Relaxed structures: P4/nmm TaMoN(001) on P63/mmc BN(0001)

3 cells of TaMoN(001) on 5 of BN(0001), with [110] along [1-100]; the film is strained by −0.2% and −4.0% in the plane and +1.6% along its normal. The learned potential PET-MAD placed the film on the substrate, for up to three pairs of terminations. DFT then relaxed up to 6 Å on each side of the interface, with the rest of the substrate held and the rest of the film rigid, and the same atoms of each slab alone.

The interface (30 B, 12 Mo, 42 N and 12 Ta atoms), relaxed in r2SCAN+rVV10:
96
Lattice="0 4.3341 0 -6.2557 -2.1671 0 0 0 48" pbc="T T F"
N -4.988 -1.444 7.227
B -6.239 -0.722 7.227
B -3.737 -0.722 7.227
N -6.239 0.723 7.227
N -3.737 0.723 7.227
N -1.235 0.723 7.227
B -4.988 1.445 7.227
B -2.486 1.445 7.227
N -2.486 2.89 7.227
B -1.234 3.612 7.227
B -5.014 -1.454 10.55
N -3.763 -0.732 10.55
B -3.763 0.713 10.55
B -1.261 0.713 10.55
N -5.014 1.436 10.55
N -2.512 1.436 10.55
N -0.01 1.436 10.55
B -2.512 2.88 10.55
B -0.01 2.88 10.55
N -1.261 3.603 10.55
N -5.005 -1.445 13.919
B -3.753 -0.722 13.919
N -3.753 0.722 13.919
N -1.251 0.722 13.919
B -5.005 1.445 13.919
B -2.502 1.445 13.919
B 0 1.445 13.919
N -2.502 2.889 13.919
N 0 2.889 13.919
B -1.251 3.612 13.919
B -5.005 -1.445 17.154
N -3.753 -0.722 17.154
B -3.753 0.722 17.154
B -1.251 0.722 17.154
N -5.005 1.445 17.154
N -2.502 1.445 17.154
N 0 1.445 17.154
B -2.502 2.889 17.154
B 0 2.889 17.154
N -1.251 3.612 17.154
N -4.977 -1.437 20.504
B -6.229 -0.714 20.501
B -3.726 -0.714 20.502
N -6.228 0.73 20.5
N -3.726 0.73 20.504
N -1.224 0.73 20.498
B -4.978 1.453 20.502
B -2.475 1.453 20.501
N -2.475 2.897 20.5
B -1.224 3.62 20.5
N -1.209 3.648 23.747
N -6.215 -0.685 23.816
B -6.218 0.76 23.836
B -1.209 0.757 23.78
N -2.459 1.482 23.814
B -2.455 2.926 23.834
B -4.966 -1.402 23.924
B -3.707 0.765 23.923
N -3.706 -0.683 23.951
N -4.967 1.484 23.953
N -5.371 -0.67 26.881
N -3.282 1.497 26.881
N -1.199 3.665 26.878
Ta -3.287 -0.67 27.255
Ta -5.366 1.496 27.255
Ta -1.198 1.497 27.272
Mo -5.367 -0.668 29.103
Mo -3.286 1.499 29.103
Mo -1.199 3.666 29.104
Mo -1.199 1.499 30.648
Mo -3.284 -0.668 30.65
Mo -5.369 1.499 30.65
Ta -5.368 -0.667 32.505
Ta -3.283 1.5 32.505
Ta -1.198 3.667 32.505
N -3.284 -0.667 32.857
N -5.369 1.5 32.857
N -1.198 1.5 32.857
N -5.369 -0.667 34.793
N -3.283 1.5 34.793
N -1.198 3.667 34.793
Ta -3.283 -0.667 35.143
Ta -5.368 1.5 35.143
Ta -1.198 1.5 35.143
Mo -5.373 -0.67 36.988
Mo -3.288 1.496 36.988
Mo -1.203 3.663 36.988
Mo -3.287 -0.67 38.513
Mo -5.372 1.496 38.513
Mo -1.202 1.496 38.513
Ta -5.37 -0.669 40.375
Ta -3.285 1.498 40.375
Ta -1.2 3.665 40.375
N -3.285 -0.67 40.749
N -5.37 1.497 40.749
N -1.2 1.497 40.749

The strained slab of P4/nmm TaMoN(001) alone (12 Mo, 12 N and 12 Ta atoms), relaxed in r2SCAN+rVV10:
36
Lattice="0 4.3341 0 -6.2557 -2.1671 0 0 0 26.88" pbc="T T F"
N -5.366 -0.644 6.483
N -3.281 1.523 6.483
N -1.196 3.69 6.484
Ta -3.281 -0.643 6.881
Ta -5.366 1.524 6.881
Ta -1.196 1.524 6.881
Mo -5.366 -0.644 8.722
Mo -3.281 1.523 8.722
Mo -1.196 3.69 8.722
Mo -3.281 -0.644 10.265
Mo -5.366 1.523 10.265
Mo -1.196 1.523 10.265
Ta -5.367 -0.644 12.121
Ta -3.281 1.523 12.121
Ta -1.196 3.69 12.121
N -3.282 -0.644 12.473
N -5.367 1.523 12.473
N -1.197 1.523 12.473
N -5.367 -0.644 14.409
N -3.281 1.523 14.409
N -1.196 3.69 14.409
Ta -3.281 -0.644 14.759
Ta -5.366 1.523 14.759
Ta -1.196 1.523 14.759
Mo -5.371 -0.647 16.604
Mo -3.286 1.52 16.604
Mo -1.201 3.687 16.604
Mo -3.285 -0.647 18.129
Mo -5.37 1.52 18.129
Mo -1.2 1.52 18.129
Ta -5.369 -0.646 19.991
Ta -3.283 1.521 19.991
Ta -1.198 3.688 19.991
N -3.283 -0.647 20.365
N -5.369 1.52 20.365
N -1.198 1.52 20.365
